Relaxed structures from a DFT study of an O vacancy holding one H in amorphous In-Ga-Zn oxide (In:Ga:Zn = 5:1:3)

They can include metastable forms and reference structures, such as a clean host or a free molecule. Learned potentials proposed many of the starting structures, and made any amorphous part.

A periodic cell (Ga8HIn40O95Zn24, charge +1), relaxed in r2SCAN:
168
Lattice="12.9606 0 0 0 12.9606 0 0 0 12.9606" pbc="T T T"
O 10.496 2.24 0.062
In 6.522 4.014 0.428
O 2.042 4.77 0.405
In 2.248 6.956 0.403
Zn 8.027 11.701 0.4
In 11.494 0.381 0.529
O 4.513 10.372 0.641
Zn 11.213 3.939 0.717
Ga 3.577 3.527 0.844
O 6.663 7.687 0.812
O 8.942 9.903 0.821
O 0.46 1.024 0.886
O 4.71 5.045 0.867
O 10.503 5.783 1.033
O 5.186 2.387 1.115
O 6.5 12.723 1.21
O 9.82 12.327 1.295
Zn 0.93 11.818 1.36
O 11.671 9.024 1.571
O 2.734 12.658 1.648
Zn 3.023 9.538 1.717
O 0.663 6.755 1.77
Ga 10.423 10.513 1.907
Zn 11.685 7.046 1.985
O 3.511 7.543 2.034
O 12.388 3.673 2.181
O 7.256 4.894 2.227
Zn 5.429 11.293 2.25
Zn 1.735 1.357 2.332
In 1.096 4.749 2.304
In 5.432 6.43 2.277
In 7.837 8.785 2.373
O 2.689 3.104 2.455
Zn 9.177 5.477 2.452
O 1.474 10.382 2.64
Zn 9.357 0.668 2.65
In 5.926 1.229 2.747
O 11.953 11.339 2.756
O 11.179 1.298 3.013
O 7.924 1.763 3.267
O 4.019 10.202 3.337
O 8.818 7.123 3.41
O 9.503 9.851 3.405
O 6.821 10.43 3.37
In 12.798 9.416 3.53
Ga 11.542 2.979 3.642
Zn 7.301 3.642 3.714
O 6.231 7.761 3.661
In 2.787 11.901 3.719
O 4.934 12.723 3.736
O 10.046 4.105 3.802
In 2.675 7.183 3.918
O 11.712 7.477 3.925
O 1.102 0.46 3.961
O 4.437 5.702 4.11
In 3.826 3.724 4.246
O 1.731 5.327 4.158
O 5.624 2.709 4.272
In 11.728 12.63 4.314
O 9.594 12.602 4.455
In 5.3 9.365 4.696
O 1.135 8.233 4.843
In 10.032 8.323 4.833
In 8.318 10.991 4.828
Zn 8.445 1.059 5.138
O 12.654 2.931 5.122
In 7.465 6.832 5.155
O 11.527 9.875 5.301
O 2.367 2.892 5.419
O 7.474 4.704 5.357
Ga 0.859 1.485 5.508
O 3.803 8.078 5.517
O 8.03 8.963 5.533
Zn 12.631 7.118 5.657
O 3.144 12.254 5.725
In 9.601 4.508 5.758
In 5.185 12.551 5.868
O 7.308 12.611 5.902
In 1.08 4.496 5.974
O 12.417 0.238 6.15
O 9.444 6.651 6.192
O 8.591 2.484 6.344
In 4.427 6.149 6.349
O 12.21 5.419 6.414
O 5.528 10.465 6.486
O 4.587 4.078 6.607
O 1.17 10.505 6.644
In 6.469 3.126 6.693
O 2.339 6.223 6.841
O 6.22 7.028 6.828
In 2.095 8.578 6.788
Ga 12.402 9.97 6.905
O 5.177 1.359 7.082
Zn 3.473 2.407 7.062
O 1.744 1.335 7.178
Zn 7.232 9.556 7.213
O 12.908 8.217 7.424
O 8.781 10.723 7.398
In 1.929 12.203 7.463
O 9.936 4.355 7.782
Zn 8.023 12.452 7.792
Zn 11.621 12.93 7.914
O 1.123 4.089 8.215
O 11.55 10.948 8.184
In 11.984 4.528 8.331
In 9.555 6.496 8.339
In 9.268 2.411 8.414
O 3.116 8.947 8.544
O 9.702 0.351 8.563
O 3.646 12.046 8.602
O 7.136 2.856 8.712
O 10.352 8.385 8.679
Ga 9.945 10.16 8.687
In 4.72 10.294 8.659
O 11.84 2.501 8.895
In 2.304 5.782 8.892
In 6.268 7.137 8.948
O 6.457 9.173 8.91
In 1.073 2.014 9.047
O 6.497 12.231 8.966
O 0.435 12.893 8.981
O 4.408 6.189 9.118
In 4.915 0.638 9.156
O 3.386 2.119 9.222
O 7.847 5.849 9.28
O 11.239 6.026 9.601
In 12.321 8.026 9.557
O 1.241 7.164 9.966
In 7.467 4.038 10.42
O 9.733 10.643 10.438
O 9.42 2.927 10.469
Zn 3.958 3.352 10.459
O 0.434 9.845 10.511
Zn 9.819 12.566 10.483
In 2.373 8.852 10.588
O 2.735 4.843 10.751
Zn 6.865 11.835 10.792
In 0.163 11.909 10.803
O 4.104 10.101 10.857
In 11.493 2.538 11.008
Ga 4.461 5.983 11.017
O 0.752 2.511 11.075
O 6.088 7.207 11.147
O 11.484 0.36 11.249
O 5.404 4.362 11.171
O 5.121 0.065 11.297
O 2.01 12.618 11.563
Zn 1.044 4.386 11.697
O 9.077 7.603 11.709
O 11.938 7.813 11.652
O 8.328 12.877 11.717
In 10.682 6.223 11.804
Zn 8.902 9.529 11.776
O 12.002 4.492 11.899
O 3.64 7.403 11.868
O 7.033 10.303 11.918
Zn 8.854 1.764 12.064
O 7.111 2.494 12.104
In 5.398 8.993 12.204
In 3.707 11.742 12.233
O 7.971 5.093 12.265
Ga 7.535 6.861 12.277
Zn 1.659 1.355 12.367
H 3.075 2.455 12.57
Zn 5.984 1.033 12.711
In 12.745 9.329 12.718
O 1.837 9.012 12.902
O 12.581 11.419 12.894

A periodic cell (Ga8HIn40O95Zn24, charge +1), relaxed in HSE06:
168
Lattice="12.9606 0 0 0 12.9606 0 0 0 12.9606" pbc="T T T"
O 10.518 2.226 0.035
In 11.49 0.35 0.446
In 6.512 4.014 0.432
O 2.05 4.778 0.408
In 2.266 6.954 0.417
Zn 8.042 11.719 0.401
O 4.49 10.385 0.593
Zn 11.236 3.924 0.719
O 6.666 7.687 0.818
O 8.94 9.925 0.831
O 0.42 1.016 0.895
Ga 3.574 3.527 0.859
O 4.714 5.036 0.894
O 10.512 5.777 1.033
O 5.179 2.385 1.109
O 6.498 12.728 1.202
O 9.851 12.344 1.3
Zn 0.907 11.82 1.398
O 11.68 9.044 1.563
Zn 3.011 9.555 1.704
O 2.68 12.692 1.741
O 0.669 6.747 1.755
Ga 10.43 10.522 1.914
Zn 11.695 7.06 1.982
O 3.507 7.545 2.05
O 12.386 3.694 2.211
O 7.256 4.892 2.22
Zn 5.417 11.304 2.229
In 1.094 4.758 2.298
In 5.427 6.429 2.286
Zn 1.677 1.369 2.369
In 7.84 8.781 2.364
O 2.668 3.115 2.457
Zn 9.177 5.485 2.459
Zn 9.38 0.7 2.653
In 5.92 1.23 2.733
O 1.463 10.368 2.66
O 11.946 11.339 2.798
O 11.157 1.355 3.098
O 7.907 1.763 3.265
O 4.02 10.228 3.312
O 6.814 10.406 3.338
O 8.803 7.135 3.413
O 9.503 9.845 3.396
In 12.786 9.425 3.547
Ga 11.547 3.03 3.689
Zn 7.259 3.649 3.713
O 6.219 7.75 3.672
In 2.782 11.912 3.73
O 4.961 12.726 3.738
O 10.051 4.145 3.838
In 2.657 7.179 3.915
O 11.701 7.493 3.921
O 1.067 0.478 4.007
O 4.414 5.687 4.105
O 5.587 2.713 4.227
In 3.805 3.716 4.232
O 1.711 5.338 4.151
In 11.718 12.673 4.316
O 9.58 12.594 4.441
In 5.276 9.364 4.664
O 1.132 8.236 4.841
In 10.023 8.326 4.827
In 8.3 10.99 4.773
Zn 8.421 1.051 5.126
O 12.663 2.97 5.16
In 7.464 6.852 5.163
O 11.528 9.827 5.327
O 2.374 2.917 5.442
O 7.446 4.719 5.355
Ga 0.829 1.506 5.539
O 3.79 8.079 5.494
O 8.041 8.98 5.521
Zn 12.621 7.138 5.658
O 3.161 12.25 5.721
In 9.536 4.507 5.769
In 5.197 12.547 5.851
O 7.314 12.575 5.891
In 1.101 4.519 5.983
O 12.378 0.268 6.158
O 9.43 6.651 6.204
O 8.542 2.478 6.349
In 4.431 6.142 6.308
O 12.262 5.451 6.451
O 5.512 10.454 6.451
O 4.608 4.083 6.623
In 6.462 3.136 6.723
O 1.174 10.515 6.653
O 2.37 6.217 6.842
O 6.207 7.012 6.819
In 2.088 8.577 6.772
Ga 12.411 9.972 6.919
O 5.188 1.35 7.07
Zn 3.483 2.411 7.064
O 1.745 1.33 7.181
Zn 7.225 9.583 7.197
O 12.927 8.23 7.439
O 8.784 10.698 7.451
In 1.947 12.206 7.455
O 9.957 4.339 7.763
Zn 8.045 12.441 7.781
Zn 11.627 12.923 7.924
O 1.141 4.089 8.222
O 11.552 10.942 8.195
In 12.001 4.524 8.321
In 9.575 6.484 8.344
In 9.249 2.422 8.415
O 3.088 8.93 8.527
O 9.706 0.378 8.558
In 4.691 10.246 8.614
O 3.655 12.013 8.6
O 7.148 2.898 8.72
O 10.374 8.364 8.7
Ga 9.961 10.135 8.71
O 11.873 2.519 8.911
In 2.321 5.778 8.885
In 6.268 7.123 8.936
O 6.419 9.152 8.872
In 1.081 2.013 9.05
O 6.523 12.261 8.962
O 0.465 12.886 8.985
In 4.917 0.609 9.131
O 4.412 6.203 9.134
O 3.413 2.096 9.224
O 7.86 5.865 9.277
O 11.248 6.006 9.599
In 12.336 8.004 9.555
O 1.249 7.146 9.953
In 7.467 4.055 10.431
O 9.426 2.934 10.458
Zn 3.95 3.346 10.467
O 0.457 9.835 10.515
O 9.742 10.632 10.45
Zn 9.827 12.555 10.465
In 2.371 8.816 10.581
O 2.741 4.841 10.74
O 4.107 10.05 10.819
Zn 6.89 11.832 10.779
In 0.192 11.89 10.791
In 11.501 2.543 10.998
Ga 4.466 5.981 11.015
O 0.761 2.492 11.077
O 6.096 7.216 11.147
O 11.506 0.348 11.213
O 5.405 4.364 11.17
O 5.129 0.061 11.277
O 11.953 7.816 11.645
O 2.014 12.589 11.596
Zn 1.059 4.368 11.699
O 9.093 7.585 11.747
O 8.348 12.878 11.714
In 10.711 6.229 11.817
Zn 8.903 9.519 11.79
O 12.004 4.487 11.899
O 3.645 7.389 11.877
O 7.028 10.291 11.904
Zn 8.854 1.777 12.045
O 7.112 2.501 12.118
In 3.735 11.699 12.12
In 5.405 8.987 12.193
O 7.941 5.092 12.266
Ga 7.534 6.86 12.28
Zn 1.641 1.329 12.391
H 3.076 2.461 12.574
Zn 5.979 1.034 12.702
In 12.758 9.325 12.716
O 1.835 8.987 12.898
O 12.591 11.407 12.885

A periodic cell (Ga8HIn40O95Zn24, charge -1), relaxed in r2SCAN:
168
Lattice="12.9606 0 0 0 12.9606 0 0 0 12.9606" pbc="T T T"
O 10.517 2.236 0.097
In 6.457 4.027 0.414
O 1.965 4.83 0.385
In 2.248 6.96 0.425
Zn 8.041 11.688 0.413
In 11.542 0.395 0.555
Ga 3.505 3.36 0.697
Zn 11.227 3.953 0.716
O 4.546 10.299 0.718
O 6.675 7.655 0.837
O 8.95 9.889 0.843
O 0.536 0.968 0.878
O 4.634 4.966 0.944
O 5.214 2.327 1.144
O 10.524 5.796 1.053
O 9.855 12.319 1.29
O 6.559 12.69 1.281
Zn 0.971 11.843 1.356
O 11.68 9.018 1.573
O 2.831 12.6 1.629
Zn 3.037 9.517 1.774
O 0.702 6.796 1.869
Ga 10.427 10.502 1.918
Zn 11.716 7.039 2.007
O 3.519 7.537 2.062
O 12.412 3.667 2.168
O 7.251 4.896 2.225
Zn 1.805 1.355 2.301
In 1.131 4.741 2.308
In 5.417 6.394 2.287
Zn 5.449 11.284 2.286
Zn 9.166 5.483 2.436
In 7.831 8.77 2.385
O 2.705 3.113 2.454
Zn 9.354 0.657 2.628
O 1.488 10.405 2.655
In 5.957 1.216 2.774
O 11.955 11.32 2.768
O 11.189 1.279 3.012
O 7.955 1.768 3.282
O 8.828 7.122 3.422
O 9.498 9.85 3.422
O 4.024 10.198 3.392
O 6.823 10.405 3.409
In 12.819 9.412 3.529
Ga 11.555 2.97 3.621
Zn 7.322 3.643 3.703
O 6.224 7.743 3.678
O 10.073 4.115 3.785
In 2.819 11.903 3.755
O 4.954 12.727 3.788
O 1.171 0.455 3.939
In 2.671 7.171 3.941
O 11.722 7.495 3.945
O 4.427 5.698 4.138
In 3.847 3.706 4.237
O 1.707 5.333 4.179
O 5.661 2.707 4.308
In 11.689 12.591 4.322
O 9.568 12.583 4.431
In 5.311 9.358 4.738
In 10.04 8.333 4.845
O 1.152 8.255 4.869
In 8.299 10.989 4.861
O 12.68 2.921 5.09
Zn 8.474 1.061 5.151
In 7.473 6.828 5.166
O 7.507 4.706 5.349
O 11.54 9.901 5.301
Ga 0.863 1.463 5.483
O 2.402 2.901 5.451
O 3.81 8.073 5.543
O 8.037 8.961 5.561
Zn 12.659 7.117 5.665
In 9.638 4.515 5.75
O 3.171 12.223 5.769
In 5.197 12.585 5.939
O 7.328 12.633 5.942
In 1.081 4.481 5.979
O 12.372 0.246 6.123
O 9.454 6.663 6.196
O 8.693 2.498 6.315
O 12.198 5.413 6.384
In 4.436 6.15 6.376
O 5.553 10.483 6.508
O 4.615 4.096 6.62
In 6.492 3.131 6.679
O 1.184 10.525 6.679
In 2.122 8.594 6.828
O 2.344 6.232 6.865
O 6.239 7.034 6.85
Ga 12.419 9.98 6.905
O 1.682 1.307 7.143
O 5.194 1.395 7.126
Zn 3.46 2.444 7.143
Zn 7.223 9.551 7.24
O 12.918 8.227 7.426
O 8.77 10.729 7.424
In 1.965 12.215 7.512
O 9.947 4.398 7.786
Zn 7.989 12.447 7.857
Zn 11.63 12.924 7.918
O 1.076 4.109 8.196
O 11.545 10.948 8.171
In 11.978 4.554 8.333
In 9.547 6.51 8.348
In 9.341 2.425 8.409
O 9.701 0.341 8.58
O 7.281 2.979 8.631
O 3.145 9.065 8.555
O 10.366 8.393 8.679
Ga 9.95 10.166 8.697
O 3.677 12.155 8.661
In 4.77 10.406 8.753
O 11.804 2.511 8.884
In 2.324 5.72 8.905
O 6.459 9.187 8.942
In 1.061 2.022 9.05
In 6.27 7.152 8.982
O 6.446 12.199 9.006
O 0.423 12.891 9
O 4.404 6.231 9.124
O 3.181 2.232 9.163
In 4.917 0.762 9.288
O 7.865 5.891 9.342
O 11.25 6.052 9.602
In 12.343 8.036 9.562
O 1.278 7.182 9.914
H 5.417 2.13 10.333
In 7.459 4.017 10.438
O 9.426 2.903 10.492
O 0.456 9.868 10.533
O 9.764 10.63 10.454
Zn 9.829 12.557 10.503
In 2.398 8.858 10.586
Zn 3.942 3.16 10.71
O 2.767 4.801 10.75
O 4.087 10.116 10.924
Zn 6.825 11.829 10.856
In 0.225 11.961 10.86
In 11.493 2.528 11.021
Ga 4.435 5.955 11.018
O 0.711 2.499 11.102
O 5.449 4.421 11.241
O 6.091 7.23 11.169
O 11.486 0.354 11.274
O 5.156 12.825 11.484
O 2.042 12.696 11.621
Zn 1.047 4.36 11.694
O 9.087 7.602 11.736
O 11.97 7.8 11.658
O 8.341 12.863 11.733
In 10.679 6.226 11.808
Zn 8.906 9.523 11.784
O 11.973 4.502 11.889
O 3.634 7.389 11.872
O 7.058 10.264 11.94
Zn 8.872 1.751 12.101
O 7.146 2.489 12.171
In 5.398 8.989 12.223
O 7.998 5.085 12.291
Ga 7.536 6.844 12.28
Zn 1.884 1.52 12.414
In 3.66 11.734 12.411
Zn 5.982 1.023 12.736
In 12.758 9.335 12.717
O 1.844 9.015 12.932
O 12.603 11.414 12.914

A periodic cell (Ga8HIn40O95Zn24, charge -1), relaxed in HSE06:
168
Lattice="12.9606 0 0 0 12.9606 0 0 0 12.9606" pbc="T T T"
O 10.537 2.217 0.074
In 6.45 4.024 0.419
O 1.97 4.849 0.385
In 2.261 6.965 0.434
Zn 8.052 11.702 0.415
In 11.541 0.361 0.48
Ga 3.504 3.361 0.706
Zn 11.248 3.936 0.717
O 4.523 10.306 0.683
O 6.679 7.654 0.847
O 0.503 0.959 0.888
O 8.944 9.909 0.856
O 4.644 4.963 0.961
O 5.214 2.328 1.143
O 10.531 5.788 1.055
Zn 0.995 11.857 1.339
O 9.882 12.334 1.297
O 6.556 12.693 1.274
O 11.683 9.038 1.562
O 2.807 12.645 1.706
Zn 3.025 9.529 1.772
O 0.701 6.795 1.85
Ga 10.427 10.507 1.931
Zn 11.721 7.055 2.006
O 3.512 7.54 2.077
O 12.408 3.692 2.198
O 7.25 4.893 2.221
Zn 1.763 1.365 2.33
In 1.125 4.757 2.297
In 5.412 6.393 2.296
Zn 5.435 11.294 2.273
Zn 9.167 5.489 2.447
In 7.831 8.762 2.382
O 2.681 3.128 2.452
Zn 9.373 0.689 2.632
O 1.471 10.41 2.655
In 5.948 1.216 2.762
O 11.928 11.308 2.825
O 11.165 1.333 3.089
O 7.934 1.768 3.283
O 8.812 7.131 3.429
O 9.491 9.839 3.419
O 4.017 10.222 3.378
O 6.811 10.38 3.38
In 12.808 9.43 3.544
Ga 11.56 3.017 3.664
Zn 7.272 3.649 3.706
O 6.212 7.731 3.69
O 10.075 4.147 3.825
In 2.81 11.92 3.757
O 4.982 12.727 3.791
In 2.655 7.169 3.941
O 11.714 7.514 3.941
O 1.145 0.474 3.976
O 4.404 5.683 4.134
In 3.822 3.7 4.213
O 1.685 5.349 4.168
O 5.617 2.71 4.266
In 11.671 12.634 4.321
O 9.55 12.577 4.421
In 5.287 9.356 4.71
In 10.032 8.332 4.845
In 8.279 10.984 4.811
O 1.155 8.27 4.864
Zn 8.441 1.052 5.143
O 12.687 2.957 5.124
In 7.469 6.848 5.177
O 7.473 4.72 5.348
O 11.54 9.846 5.337
Ga 0.83 1.481 5.505
O 2.412 2.935 5.472
O 3.8 8.072 5.523
O 8.047 8.976 5.552
Zn 12.657 7.145 5.665
In 9.565 4.51 5.761
O 3.185 12.225 5.759
In 5.207 12.577 5.921
O 7.331 12.593 5.936
In 1.102 4.508 5.986
O 12.333 0.274 6.126
O 9.438 6.659 6.209
O 8.628 2.492 6.327
In 4.442 6.141 6.338
O 12.253 5.45 6.42
O 5.539 10.473 6.475
In 6.487 3.141 6.718
O 4.641 4.104 6.652
O 1.189 10.539 6.687
O 6.225 7.021 6.844
In 2.124 8.603 6.814
O 2.375 6.229 6.866
Ga 12.431 9.981 6.924
O 1.678 1.305 7.137
O 5.208 1.384 7.111
Zn 3.471 2.451 7.14
Zn 7.215 9.572 7.229
O 12.95 8.241 7.446
O 8.773 10.699 7.479
In 1.984 12.225 7.5
O 9.968 4.38 7.763
Zn 8.004 12.426 7.853
Zn 11.637 12.919 7.926
O 1.092 4.114 8.204
O 11.55 10.945 8.185
In 11.995 4.55 8.319
In 9.327 2.434 8.415
In 9.569 6.498 8.354
O 3.13 9.062 8.542
O 9.698 0.363 8.576
O 7.292 3.017 8.65
O 10.395 8.371 8.695
Ga 9.97 10.139 8.72
In 4.755 10.381 8.723
O 3.684 12.136 8.658
O 11.83 2.526 8.895
In 2.341 5.722 8.898
O 6.423 9.166 8.912
In 1.07 2.025 9.045
In 6.268 7.141 8.975
O 6.45 12.192 8.998
O 0.451 12.888 9.002
O 4.407 6.243 9.144
O 3.187 2.204 9.156
In 4.93 0.743 9.261
O 7.878 5.907 9.334
O 11.261 6.03 9.599
In 12.361 8.01 9.562
O 1.29 7.168 9.911
H 5.453 2.107 10.291
O 9.437 2.909 10.486
In 7.46 4.034 10.452
O 0.477 9.858 10.534
O 9.776 10.614 10.47
Zn 9.835 12.542 10.489
In 2.4 8.834 10.575
Zn 3.95 3.16 10.682
O 2.775 4.798 10.734
Zn 6.838 11.823 10.848
In 0.243 11.939 10.841
O 4.093 10.079 10.896
In 11.502 2.531 11.01
Ga 4.435 5.948 11.02
O 0.714 2.483 11.098
O 11.504 0.341 11.24
O 5.448 4.416 11.237
O 6.103 7.234 11.172
O 5.166 12.824 11.468
O 11.982 7.805 11.65
Zn 1.07 4.338 11.697
O 2.033 12.65 11.672
O 8.356 12.859 11.728
In 10.712 6.231 11.822
O 9.105 7.582 11.773
Zn 8.907 9.51 11.8
O 11.976 4.496 11.892
O 3.642 7.381 11.88
O 7.053 10.249 11.93
Zn 8.873 1.759 12.081
O 7.149 2.495 12.182
In 5.405 8.979 12.213
O 7.969 5.082 12.293
Ga 7.538 6.843 12.286
In 3.688 11.688 12.316
Zn 1.867 1.496 12.428
Zn 5.977 1.026 12.732
In 12.769 9.331 12.717
O 1.842 8.998 12.923
O 12.613 11.403 12.902

A periodic cell (Ga8HIn40O95Zn24, charge +1), relaxed in r2SCAN:
168
Lattice="12.9606 0 0 0 12.9606 0 0 0 12.9606" pbc="T T T"
O 10.525 2.226 0.064
In 11.39 0.299 0.29
In 6.436 4.043 0.391
O 1.924 4.911 0.381
In 2.252 7.022 0.372
Zn 8.031 11.707 0.367
O 4.518 10.408 0.585
Ga 3.47 3.502 0.667
Zn 11.313 3.88 0.766
O 6.66 7.702 0.796
O 8.947 9.905 0.79
O 3.147 0.165 0.871
O 0.4 0.775 0.906
O 4.64 5.028 0.935
H 3.833 0.806 1.116
O 10.607 5.723 1.092
O 5.179 2.333 1.152
O 6.543 12.727 1.213
O 9.811 12.342 1.306
Zn 0.54 11.86 1.479
O 11.7 9.072 1.564
Zn 3.016 9.621 1.643
O 0.674 6.915 1.824
Ga 10.405 10.521 1.874
Zn 11.676 7.11 2.005
O 3.507 7.625 2.015
O 12.588 3.424 2.204
O 7.258 4.918 2.19
Zn 5.421 11.318 2.177
In 1.056 4.891 2.288
In 5.396 6.452 2.257
In 7.825 8.79 2.339
Zn 1.078 1.819 2.384
O 2.591 3.195 2.366
Zn 9.163 5.505 2.408
O 1.519 10.65 2.558
Zn 9.464 0.718 2.659
In 6.033 1.239 2.754
O 11.934 11.371 2.756
O 11.237 1.273 3.235
O 8.007 1.817 3.259
O 3.971 10.301 3.298
O 6.775 10.433 3.323
O 8.837 7.159 3.382
O 9.482 9.895 3.382
In 12.842 9.481 3.493
Ga 11.578 2.98 3.745
Zn 7.306 3.691 3.683
O 6.21 7.768 3.651
O 4.852 12.805 3.678
O 10.169 4.184 3.795
In 2.784 12.007 3.763
O 1.27 0.591 3.872
In 2.634 7.219 3.873
O 11.712 7.588 3.947
In 3.839 3.661 4.082
O 4.337 5.683 4.067
O 1.522 5.478 4.176
O 5.669 2.728 4.281
In 11.62 12.475 4.47
O 9.536 12.596 4.463
In 5.25 9.399 4.643
O 1.151 8.367 4.788
In 10.033 8.406 4.827
In 8.232 11.018 4.785
Zn 8.453 1.107 5.132
In 7.48 6.873 5.138
O 12.732 2.935 5.18
O 7.513 4.751 5.318
O 11.569 10.104 5.25
O 2.436 2.955 5.388
Ga 0.955 1.492 5.511
O 3.786 8.102 5.462
O 8.041 8.996 5.498
Zn 12.672 7.131 5.616
In 9.634 4.573 5.74
O 3.139 12.315 5.75
In 5.167 12.619 5.873
O 7.275 12.666 5.852
In 1.121 4.519 5.983
O 12.546 0.214 6.142
O 9.459 6.708 6.185
O 8.602 2.536 6.324
In 4.428 6.168 6.275
O 12.228 5.444 6.401
O 5.545 10.508 6.419
In 6.486 3.176 6.682
O 4.634 4.141 6.668
O 1.221 10.55 6.678
O 2.35 6.264 6.82
O 6.21 7.071 6.791
In 2.106 8.601 6.78
Ga 12.442 10.049 6.881
O 5.185 1.427 7.075
Zn 3.507 2.529 7.103
O 1.824 1.408 7.201
Zn 7.237 9.577 7.177
O 12.887 8.269 7.342
O 8.795 10.747 7.353
In 1.967 12.254 7.508
Zn 8.033 12.478 7.738
O 9.961 4.375 7.763
Zn 11.675 0.059 7.919
O 1.158 4.092 8.202
O 11.562 11.005 8.166
In 12.016 4.529 8.303
In 9.568 6.508 8.338
In 9.251 2.454 8.403
O 9.72 0.399 8.484
O 3.161 9.028 8.491
Ga 9.963 10.178 8.642
In 4.766 10.367 8.633
O 3.724 12.135 8.585
O 7.142 2.867 8.71
O 10.371 8.401 8.676
O 11.921 2.511 8.89
In 2.363 5.737 8.868
In 6.264 7.168 8.923
O 6.481 9.208 8.874
O 6.531 12.298 8.929
O 0.462 12.938 8.951
In 1.19 2.038 9.129
O 4.415 6.244 9.117
In 4.968 0.765 9.16
O 7.844 5.867 9.254
O 3.437 2.223 9.377
In 12.34 8.001 9.519
O 11.256 6.019 9.588
O 1.287 7.202 9.827
In 7.417 4.065 10.418
O 9.715 10.661 10.388
Zn 9.767 12.589 10.374
O 9.438 2.953 10.457
In 2.409 8.858 10.512
O 0.426 9.805 10.464
In 0.133 11.87 10.716
O 2.714 4.868 10.757
O 4.135 10.113 10.803
Zn 6.89 11.872 10.757
In 11.518 2.552 10.971
Ga 4.442 5.96 10.988
O 11.459 0.364 11.109
Zn 3.727 3.167 11.054
O 6.113 7.241 11.125
O 0.787 2.447 11.192
O 5.4 4.381 11.227
O 5.2 0.091 11.252
O 1.953 12.544 11.44
O 12.023 7.717 11.647
Zn 1.03 4.379 11.687
Zn 8.898 9.537 11.731
O 8.375 12.909 11.705
In 10.688 6.189 11.813
O 3.651 7.43 11.826
O 9.117 7.607 11.75
O 11.988 4.465 11.915
O 7.049 10.334 11.887
Zn 8.854 1.819 12.042
O 7.111 2.517 12.11
In 3.729 11.787 12.106
In 5.407 9.011 12.172
O 7.984 5.104 12.268
Ga 7.54 6.869 12.257
Zn 1.815 1.222 12.471
Zn 5.994 1.049 12.712
In 12.744 9.305 12.656
O 12.421 11.364 12.794
O 1.839 9.069 12.897
